Relaxed crystal structures

Nb4GaC2 (P63/mmc), relaxed in PBEsol:
{"group": "P6_3/mmc", "cell": {"a": 3.11, "c": 23.422}, "sites": [["Nb", "4f", "1/3", "2/3", 0.0531], ["Nb", "4f", "1/3", "2/3", 0.6578], ["Ga", "2c", "1/3", "2/3", 0.25], ["C", "4e", 0, 0, 0.105]]}

Nb4GaC2 (Cmcm), relaxed in PBEsol:
{"group": "Cmcm", "cell": {"a": 3.274, "b": 10.487, "c": 11.138}, "sites": [["Nb", "4a", 0, 0, 0], ["Nb", "4c", 0, 0.4183, 0.25], ["Nb", "8f", 0, 0.2626, 0.6075], ["Ga", "4c", 0, 0.1075, 0.25], ["C", "8f", 0, 0.3643, 0.0613]]}
